Relaxed structures: P-43n Ag3PO4(110) on Fm-3m PbSe(110)

1 cell of Ag3PO4(110) on 2 of PbSe(110), with [001] along [001]; the film is strained by +2.7% and +2.7% in the plane and −4.5% along its normal. The learned potential PET-MAD placed the film on the substrate, for up to three pairs of terminations. DFT then relaxed up to 6 Å on each side of the interface, with the rest of the substrate held and the rest of the film rigid, and the same atoms of each slab alone.

The interface (36 Ag, 48 O, 12 P, 22 Pb and 22 Se atoms), relaxed in r2SCAN+rVV10:
140
Lattice="0 6.145 0 -8.6904 0 0 0 0 60.48" pbc="T T F"
Pb -8.689 0.197 6.941
Pb -4.343 0.197 6.941
Se -4.348 2.986 6.903
Se -0.003 2.986 6.903
Pb -6.521 3.083 8.846
Pb -2.175 3.083 8.846
Se -6.516 6.138 8.871
Se -2.171 6.138 8.871
Pb -8.689 0.026 11.254
Pb -4.344 0.026 11.254
Se -8.688 3.039 11.255
Se -4.343 3.039 11.255
Se -6.518 0 13.336
Se -2.173 0 13.336
Pb -6.518 3.072 13.336
Pb -2.173 3.072 13.336
Pb -4.345 0 15.509
Pb 0 0 15.509
Se -4.345 3.072 15.509
Se 0 3.072 15.509
Se -6.518 0 17.682
Se -2.173 0 17.682
Pb -6.518 3.072 17.682
Pb -2.173 3.072 17.682
Pb -4.345 0 19.854
Pb 0 0 19.854
Se -4.345 3.072 19.854
Se 0 3.072 19.854
Se -6.518 0 22.027
Se -2.173 0 22.027
Pb -6.518 3.072 22.027
Pb -2.173 3.072 22.027
Se -4.38 3.066 24.144
Pb -4.39 0.037 24.215
Se -0.027 3.059 24.176
Pb -0.068 6.127 24.201
Pb -2.205 3.047 26.299
Se -2.116 0.003 26.443
Pb -6.649 3.098 26.41
Se -6.476 0.009 26.504
Se -4.372 3.065 28.443
Se -0.176 3.15 28.377
Pb -0.062 0.282 28.622
Pb -4.469 5.949 28.611
Ag -6.72 2.957 29.805
O -6.051 5.247 30.347
O -1.289 0.811 30.73
Ag -4.233 2.177 30.804
Ag -2.059 5.002 31.305
O -8.416 2.639 31.617
O -4.265 0.15 31.799
P -1.051 1.88 31.839
O -2.224 2.908 31.798
P -5.517 5.374 31.789
O -5.065 4.001 32.373
O -6.634 5.963 32.678
Ag -6.533 2.204 32.819
Ag -8.443 4.696 32.934
O -1.06 1.162 33.206
Ag -3.24 0.854 33.88
Ag -3.322 4.026 33.868
O -5.368 1.332 34.672
O -1.155 4.376 34.68
Ag -8.608 2.242 34.907
Ag -6.378 5.293 34.984
O -8.476 0.061 35.887
P -5.394 2.24 35.926
O -6.655 3.143 35.887
P -1.05 5.312 35.924
O -2.313 0.068 35.961
O -4.129 3.134 35.962
Ag -2.158 2.284 36.874
Ag -4.26 5.357 36.898
O -5.413 1.335 37.183
O -1.031 4.405 37.18
Ag -7.569 0.765 37.944
Ag -7.569 3.828 37.945
O -1.031 1.333 38.709
O -5.414 4.407 38.706
Ag -4.269 2.286 39.004
Ag -2.15 5.359 39.023
O -4.131 0.061 39.926
O -2.31 3.143 39.926
O -6.658 0.068 40
P -1.049 2.24 39.965
O -8.474 3.134 40.002
P -5.396 5.312 39.964
Ag -6.503 2.284 40.913
Ag -8.605 5.357 40.937
O -1.068 1.335 41.223
O -5.376 4.405 41.219
Ag -3.223 0.765 41.983
Ag -3.223 3.828 41.984
O -5.377 1.333 42.748
O -1.069 4.407 42.745
Ag -8.614 2.286 43.043
Ag -6.495 5.359 43.062
O -8.476 0.061 43.966
O -2.313 0.068 44.04
P -5.394 2.24 44.004
O -6.655 3.143 43.966
O -4.129 3.134 44.041
P -1.05 5.312 44.003
Ag -2.158 2.284 44.952
Ag -4.26 5.357 44.976
O -5.413 1.335 45.262
O -1.031 4.405 45.259
Ag -7.569 0.765 46.022
Ag -7.569 3.828 46.023
O -1.031 1.333 46.788
O -5.414 4.407 46.784
Ag -4.269 2.286 47.082
Ag -2.15 5.359 47.101
O -4.131 0.061 48.005
P -1.049 2.24 48.044
O -2.31 3.143 48.005
P -5.396 5.312 48.042
O -6.658 0.068 48.079
O -8.474 3.134 48.08
Ag -6.45 2.28 48.973
Ag -8.684 5.3 49.025
O -1.058 1.328 49.306
O -5.385 4.42 49.322
Ag -3.153 1.111 50.059
Ag -3.282 4.208 50.118
O -5.223 1.337 50.739
O -1.208 4.423 50.88
Ag -8.392 1.888 51.027
Ag -6.688 5.253 51.039
O -2.228 0.187 52.221
P -5.303 1.996 52.155
O -6.645 2.792 52.155
P -1.119 5.262 52.196
O -4.179 3.062 52.313
O -8.413 5.909 52.287
Ag -1.984 2.26 52.765
Ag -4.495 5.139 52.774
O -5.238 0.933 53.234
O -1.365 4.305 53.415
Ag -8.132 3.32 53.565

The strained slab of P-43n Ag3PO4(110) alone (36 Ag, 48 O and 12 P atoms), relaxed in r2SCAN+rVV10:
96
Lattice="0 6.145 0 -8.6904 0 0 0 0 38.4" pbc="T T F"
Ag -8.174 0.169 7.596
O -1.4 1.208 7.781
O -5.264 4.001 7.954
Ag -4.503 2.062 8.428
Ag -2.011 5.314 8.435
O -8.421 2.792 8.892
O -2.238 3.244 8.949
O -4.211 6.121 8.871
P -1.135 2.163 8.991
P -5.335 5.059 9.041
O -6.682 5.845 9.041
Ag -6.715 2.163 10.153
Ag -8.421 4.918 10.162
O -1.243 1.346 10.315
O -5.245 4.402 10.453
Ag -3.314 1.029 11.058
Ag -3.178 4.085 11.117
O -5.419 1.316 11.86
O -1.085 4.368 11.876
Ag -0.018 2.196 12.166
Ag -6.482 5.32 12.216
O -8.505 0.031 13.102
P -5.423 2.21 13.141
O -6.684 3.113 13.102
P -1.079 5.282 13.139
O -2.342 0.038 13.176
O -4.158 3.103 13.178
Ag -2.187 2.253 14.089
Ag -4.289 5.326 14.113
O -5.442 1.305 14.398
O -1.06 4.375 14.395
Ag -7.598 0.735 15.159
Ag -7.598 3.798 15.16
O -1.06 1.303 15.924
O -5.443 4.377 15.921
Ag -4.298 2.256 16.219
Ag -2.179 5.329 16.238
O -4.16 0.031 17.141
O -2.339 3.113 17.141
O -6.687 0.038 17.215
P -1.078 2.21 17.18
O -8.503 3.103 17.217
P -5.425 5.282 17.178
Ag -6.532 2.253 18.128
Ag -8.634 5.326 18.152
O -1.097 1.305 18.438
O -5.405 4.375 18.434
Ag -3.252 0.735 19.198
Ag -3.252 3.798 19.199
O -5.406 1.303 19.963
O -1.098 4.377 19.96
Ag -8.643 2.256 20.258
Ag -6.524 5.329 20.277
O -8.505 0.031 21.18
P -5.423 2.21 21.219
O -6.684 3.113 21.18
P -1.079 5.282 21.218
O -2.342 0.038 21.255
O -4.158 3.103 21.256
Ag -2.187 2.253 22.167
Ag -4.289 5.326 22.191
O -5.442 1.305 22.477
O -1.06 4.375 22.474
Ag -7.598 0.735 23.237
Ag -7.598 3.798 23.238
O -1.06 1.303 24.003
O -5.443 4.377 23.999
Ag -4.298 2.256 24.297
Ag -2.179 5.329 24.316
O -4.16 0.031 25.22
O -2.339 3.113 25.22
O -6.687 0.038 25.294
P -1.078 2.21 25.259
O -8.503 3.103 25.295
P -5.425 5.282 25.257
Ag -6.479 2.25 26.188
Ag -0.022 5.27 26.24
O -1.087 1.298 26.521
O -5.414 4.389 26.538
Ag -3.182 1.081 27.274
Ag -3.312 4.178 27.334
O -5.253 1.307 27.954
O -1.237 4.393 28.095
Ag -8.421 1.858 28.242
Ag -6.717 5.223 28.254
O -2.257 0.157 29.436
P -5.332 1.966 29.369
O -6.674 2.761 29.37
P -1.148 5.231 29.411
O -4.208 3.031 29.528
O -8.442 5.878 29.502
Ag -2.013 2.23 29.98
Ag -4.524 5.109 29.989
O -5.267 0.903 30.449
O -1.395 4.275 30.63
Ag -8.161 3.29 30.78
